Relaxed structures from a DFT study of SiC (P63mc); 4H polytype, in uniaxial strain normal to (11-20)

They can include metastable forms, forms that only their symmetry keeps from distorting, and reference structures, such as a clean host or a free molecule. Many lattices were held, and may come from another functional.

The crystal (SiC), relaxed in r2SCAN with its uniaxial tensile strain held at 1.2% and no other strain:
{"group": "Cmc2_1", "cell": {"a": 3.113, "b": 5.329, "c": 10.073}, "sites": [["C", "4a", 0, 0, 0.8126], ["C", "4a", 0, 0.3352, 0.5619], ["Si", "4a", 0, 0.0008, 0.5003], ["Si", "4a", 0, 0.3343, 0.7502]]}

The crystal (SiC), relaxed in r2SCAN with its uniaxial tensile strain held at 3% and no other strain:
{"group": "Cmc2_1", "cell": {"a": 3.169, "b": 5.329, "c": 10.073}, "sites": [["C", "4a", 0, 0, 0.8124], ["C", "4a", 0, 0.338, 0.5617], ["Si", "4a", 0, 0.0021, 0.5005], ["Si", "4a", 0, 0.3358, 0.7504]]}

The crystal (SiC), relaxed in r2SCAN with its uniaxial tensile strain held at 6% and no other strain:
{"group": "Cmc2_1", "cell": {"a": 3.261, "b": 5.329, "c": 10.073}, "sites": [["C", "4a", 0, 0.0005, 0.8123], ["C", "4a", 0, 0.342, 0.5614], ["Si", "4a", 0, 0.0044, 0.5007], ["Si", "4a", 0, 0.3378, 0.7506]]}

The crystal (SiC), relaxed in r2SCAN with its uniaxial tensile strain held at 9% and no other strain:
{"group": "Cmc2_1", "cell": {"a": 3.353, "b": 5.329, "c": 10.073}, "sites": [["C", "4a", 0, 0.0008, 0.8122], ["C", "4a", 0, 0.346, 0.5613], ["Si", "4a", 0, 0.007, 0.5008], ["Si", "4a", 0, 0.3394, 0.7507]]}

The crystal (SiC), relaxed in r2SCAN with its uniaxial tensile strain held at 12% and no other strain:
{"group": "Cmc2_1", "cell": {"a": 3.446, "b": 5.329, "c": 10.073}, "sites": [["C", "4a", 0, 0.0017, 0.8124], ["C", "4a", 0, 0.3493, 0.5611], ["Si", "4a", 0, 0.0094, 0.5009], ["Si", "4a", 0, 0.3409, 0.7506]]}

The crystal (SiC), relaxed in r2SCAN with its uniaxial tensile strain held at 15% and no other strain:
{"group": "Cmc2_1", "cell": {"a": 3.538, "b": 5.329, "c": 10.073}, "sites": [["C", "4a", 0, 0.0028, 0.8124], ["C", "4a", 0, 0.3521, 0.5612], ["Si", "4a", 0, 0.0119, 0.5006], ["Si", "4a", 0, 0.3421, 0.7508]]}

The crystal (SiC), relaxed in r2SCAN with its uniaxial tensile strain held at 18% and no other strain:
{"group": "Cmc2_1", "cell": {"a": 3.63, "b": 5.329, "c": 10.073}, "sites": [["C", "4a", 0, 0.0049, 0.8125], ["C", "4a", 0, 0.3544, 0.5613], ["Si", "4a", 0, 0.0142, 0.5005], ["Si", "4a", 0, 0.344, 0.7507]]}

The crystal (SiC), relaxed in r2SCAN with its uniaxial tensile strain held at 21% and no other strain:
{"group": "Cmc2_1", "cell": {"a": 3.723, "b": 5.329, "c": 10.073}, "sites": [["C", "4a", 0, 0.006, 0.8128], ["C", "4a", 0, 0.3563, 0.5613], ["Si", "4a", 0, 0.0166, 0.5003], ["Si", "4a", 0, 0.3444, 0.7506]]}

The crystal (SiC), relaxed in r2SCAN with its uniaxial tensile strain held at 24% and no other strain:
{"group": "Cmc2_1", "cell": {"a": 3.815, "b": 5.329, "c": 10.073}, "sites": [["C", "4a", 0, 0.0053, 0.8133], ["C", "4a", 0, 0.358, 0.5614], ["Si", "4a", 0, 0.019, 0.5], ["Si", "4a", 0, 0.3425, 0.7503]]}

The crystal (SiC), relaxed in r2SCAN with its uniaxial tensile strain held at 30% and no other strain:
{"group": "Cmc2_1", "cell": {"a": 3.999, "b": 5.329, "c": 10.073}, "sites": [["C", "4a", 0, 0.0083, 0.8141], ["C", "4a", 0, 0.3596, 0.5617], ["Si", "4a", 0, 0.0231, 0.4993], ["Si", "4a", 0, 0.3423, 0.7499]]}

The crystal (SiC), relaxed in r2SCAN with its uniaxial tensile strain held at 33% and no other strain:
{"group": "Cmc2_1", "cell": {"a": 4.092, "b": 5.329, "c": 10.073}, "sites": [["C", "4a", 0, 0.0095, 0.8145], ["C", "4a", 0, 0.36, 0.562], ["Si", "4a", 0, 0.0253, 0.4989], ["Si", "4a", 0, 0.3417, 0.7495]]}

The crystal (SiC), relaxed in r2SCAN with its uniaxial tensile strain held at 27% and no other strain:
{"group": "Cmc2_1", "cell": {"a": 3.907, "b": 5.329, "c": 10.073}, "sites": [["C", "4a", 0, 0.0072, 0.8137], ["C", "4a", 0, 0.3589, 0.5615], ["Si", "4a", 0, 0.0211, 0.4997], ["Si", "4a", 0, 0.3429, 0.7501]]}

The crystal (SiC), relaxed in PBEsol with its uniaxial tensile strain held at 1.2% and no other strain:
{"group": "Cmc2_1", "cell": {"a": 3.117, "b": 5.334, "c": 10.082}, "sites": [["C", "4a", 0, 0, 0.8126], ["C", "4a", 0, 0.3353, 0.5619], ["Si", "4a", 0, 0.0009, 0.5003], ["Si", "4a", 0, 0.3344, 0.7502]]}

The crystal (SiC), relaxed in PBEsol with its uniaxial tensile strain held at 3% and no other strain:
{"group": "Cmc2_1", "cell": {"a": 3.172, "b": 5.334, "c": 10.082}, "sites": [["C", "4a", 0, 0, 0.3123], ["C", "4a", 0, 0.3383, 0.5616], ["Si", "4a", 0, 0.0022, 0.5006], ["Si", "4a", 0, 0.336, 0.7505]]}

The crystal (SiC), relaxed in PBEsol with its uniaxial tensile strain held at 6% and no other strain:
{"group": "Cmc2_1", "cell": {"a": 3.264, "b": 5.334, "c": 10.082}, "sites": [["C", "4a", 0, 0.0004, 0.8122], ["C", "4a", 0, 0.3428, 0.5613], ["Si", "4a", 0, 0.0046, 0.5009], ["Si", "4a", 0, 0.3384, 0.7507]]}

The crystal (SiC), relaxed in PBEsol with its uniaxial tensile strain held at 9% and no other strain:
{"group": "Cmc2_1", "cell": {"a": 3.357, "b": 5.334, "c": 10.082}, "sites": [["C", "4a", 0, 0.001, 0.8121], ["C", "4a", 0, 0.3468, 0.561], ["Si", "4a", 0, 0.007, 0.5011], ["Si", "4a", 0, 0.3404, 0.7507]]}

The crystal (SiC), relaxed in PBEsol with its uniaxial tensile strain held at 12% and no other strain:
{"group": "Cmc2_1", "cell": {"a": 3.449, "b": 5.334, "c": 10.082}, "sites": [["C", "4a", 0, 0.0019, 0.8121], ["C", "4a", 0, 0.3506, 0.5609], ["Si", "4a", 0, 0.0096, 0.5012], ["Si", "4a", 0, 0.3423, 0.7509]]}

The crystal (SiC), relaxed in PBEsol with its uniaxial tensile strain held at 15% and no other strain:
{"group": "Cmc2_1", "cell": {"a": 3.542, "b": 5.334, "c": 10.082}, "sites": [["C", "4a", 0, 0.0017, 0.8121], ["C", "4a", 0, 0.3541, 0.5609], ["Si", "4a", 0, 0.0123, 0.501], ["Si", "4a", 0, 0.3425, 0.751]]}

The crystal (SiC), relaxed in PBEsol with its uniaxial tensile strain held at 18% and no other strain:
{"group": "Cmc2_1", "cell": {"a": 3.634, "b": 5.334, "c": 10.082}, "sites": [["C", "4a", 0, 0.0022, 0.8123], ["C", "4a", 0, 0.3569, 0.5608], ["Si", "4a", 0, 0.0148, 0.5009], ["Si", "4a", 0, 0.343, 0.751]]}

The crystal (SiC), relaxed in PBEsol with its uniaxial tensile strain held at 21% and no other strain:
{"group": "Cmc2_1", "cell": {"a": 3.726, "b": 5.334, "c": 10.082}, "sites": [["C", "4a", 0, 0.0032, 0.8125], ["C", "4a", 0, 0.3591, 0.5608], ["Si", "4a", 0, 0.0172, 0.5008], ["Si", "4a", 0, 0.3436, 0.7509]]}

The crystal (SiC), relaxed in PBEsol with its uniaxial tensile strain held at 24% and no other strain:
{"group": "Cmc2_1", "cell": {"a": 3.819, "b": 5.334, "c": 10.082}, "sites": [["C", "4a", 0, 0.0062, 0.8127], ["C", "4a", 0, 0.3605, 0.561], ["Si", "4a", 0, 0.0191, 0.5005], ["Si", "4a", 0, 0.3458, 0.7508]]}

The crystal (SiC), relaxed in PBEsol with its uniaxial tensile strain held at 30% and no other strain:
{"group": "Cmc2_1", "cell": {"a": 4.004, "b": 5.334, "c": 10.082}, "sites": [["C", "4a", 0, 0.0086, 0.8135], ["C", "4a", 0, 0.3628, 0.5612], ["Si", "4a", 0, 0.0231, 0.4999], ["Si", "4a", 0, 0.3459, 0.7504]]}

The crystal (SiC), relaxed in PBEsol with its uniaxial tensile strain held at 33% and no other strain:
{"group": "Cmc2_1", "cell": {"a": 4.096, "b": 5.334, "c": 10.082}, "sites": [["C", "4a", 0, 0.0098, 0.8139], ["C", "4a", 0, 0.3633, 0.5614], ["Si", "4a", 0, 0.025, 0.4996], ["Si", "4a", 0, 0.3456, 0.7501]]}

The crystal (SiC), relaxed in PBEsol with its uniaxial tensile strain held at 27% and no other strain:
{"group": "Cmc2_1", "cell": {"a": 3.911, "b": 5.334, "c": 10.082}, "sites": [["C", "4a", 0, 0.0074, 0.8131], ["C", "4a", 0, 0.3618, 0.561], ["Si", "4a", 0, 0.0211, 0.5003], ["Si", "4a", 0, 0.3458, 0.7506]]}

The crystal (SiC), relaxed in RPBE with its uniaxial tensile strain held at 1.2% and no other strain:
{"group": "Cmc2_1", "cell": {"a": 3.145, "b": 5.382, "c": 10.173}, "sites": [["C", "4a", 0, 0, 0.3126], ["C", "4a", 0, 0.3352, 0.5619], ["Si", "4a", 0, 0.0009, 0.5003], ["Si", "4a", 0, 0.3343, 0.7502]]}

The crystal (SiC), relaxed in RPBE with its uniaxial tensile strain held at 3% and no other strain:
{"group": "Cmc2_1", "cell": {"a": 3.201, "b": 5.382, "c": 10.173}, "sites": [["C", "4a", 0, 0.0001, 0.3124], ["C", "4a", 0, 0.338, 0.5617], ["Si", "4a", 0, 0.0021, 0.5005], ["Si", "4a", 0, 0.3357, 0.7504]]}

The crystal (SiC), relaxed in RPBE with its uniaxial tensile strain held at 6% and no other strain:
{"group": "Cmc2_1", "cell": {"a": 3.294, "b": 5.382, "c": 10.173}, "sites": [["C", "4a", 0, 0.0001, 0.8122], ["C", "4a", 0, 0.3421, 0.5615], ["Si", "4a", 0, 0.0044, 0.5006], ["Si", "4a", 0, 0.3374, 0.7507]]}

The crystal (SiC), relaxed in RPBE with its uniaxial tensile strain held at 9% and no other strain:
{"group": "Cmc2_1", "cell": {"a": 3.387, "b": 5.382, "c": 10.173}, "sites": [["C", "4a", 0, 0.0004, 0.8121], ["C", "4a", 0, 0.3459, 0.5613], ["Si", "4a", 0, 0.0069, 0.5007], ["Si", "4a", 0, 0.3389, 0.7508]]}

The crystal (SiC), relaxed in RPBE with its uniaxial tensile strain held at 12% and no other strain:
{"group": "Cmc2_1", "cell": {"a": 3.48, "b": 5.382, "c": 10.173}, "sites": [["C", "4a", 0, 0.0016, 0.8122], ["C", "4a", 0, 0.3492, 0.5612], ["Si", "4a", 0, 0.0093, 0.5008], ["Si", "4a", 0, 0.3408, 0.7508]]}

The crystal (SiC), relaxed in RPBE with its uniaxial tensile strain held at 15% and no other strain:
{"group": "Cmc2_1", "cell": {"a": 3.574, "b": 5.382, "c": 10.173}, "sites": [["C", "4a", 0, 0.0009, 0.8124], ["C", "4a", 0, 0.3521, 0.5611], ["Si", "4a", 0, 0.0119, 0.5008], ["Si", "4a", 0, 0.3402, 0.7507]]}

The crystal (SiC), relaxed in RPBE with its uniaxial tensile strain held at 18% and no other strain:
{"group": "Cmc2_1", "cell": {"a": 3.667, "b": 5.382, "c": 10.173}, "sites": [["C", "4a", 0, 0.0007, 0.8126], ["C", "4a", 0, 0.3545, 0.5611], ["Si", "4a", 0, 0.0143, 0.5006], ["Si", "4a", 0, 0.3397, 0.7507]]}

The crystal (SiC), relaxed in RPBE with its uniaxial tensile strain held at 21% and no other strain:
{"group": "Cmc2_1", "cell": {"a": 3.76, "b": 5.382, "c": 10.173}, "sites": [["C", "4a", 0, 0.0031, 0.8128], ["C", "4a", 0, 0.3566, 0.5612], ["Si", "4a", 0, 0.0164, 0.5005], ["Si", "4a", 0, 0.3418, 0.7506]]}

The crystal (SiC), relaxed in RPBE with its uniaxial tensile strain held at 24% and no other strain:
{"group": "Cmc2_1", "cell": {"a": 3.853, "b": 5.382, "c": 10.173}, "sites": [["C", "4a", 0, 0.0058, 0.813], ["C", "4a", 0, 0.3577, 0.5614], ["Si", "4a", 0, 0.0184, 0.5001], ["Si", "4a", 0, 0.3434, 0.7505]]}

The crystal (SiC), relaxed in RPBE with its uniaxial tensile strain held at 30% and no other strain:
{"group": "Cmc2_1", "cell": {"a": 4.04, "b": 5.382, "c": 10.173}, "sites": [["C", "4a", 0, 0.0077, 0.814], ["C", "4a", 0, 0.3585, 0.5618], ["Si", "4a", 0, 0.0223, 0.4994], ["Si", "4a", 0, 0.3414, 0.7498]]}

The crystal (SiC), relaxed in RPBE with its uniaxial tensile strain held at 33% and no other strain:
{"group": "Cmc2_1", "cell": {"a": 4.133, "b": 5.382, "c": 10.173}, "sites": [["C", "4a", 0, 0.009, 0.8145], ["C", "4a", 0, 0.3588, 0.562], ["Si", "4a", 0, 0.0242, 0.499], ["Si", "4a", 0, 0.3408, 0.7495]]}

The crystal (SiC), relaxed in RPBE with its uniaxial tensile strain held at 27% and no other strain:
{"group": "Cmc2_1", "cell": {"a": 3.947, "b": 5.382, "c": 10.173}, "sites": [["C", "4a", 0, 0.0066, 0.8136], ["C", "4a", 0, 0.3581, 0.5615], ["Si", "4a", 0, 0.0203, 0.4998], ["Si", "4a", 0, 0.3421, 0.7501]]}
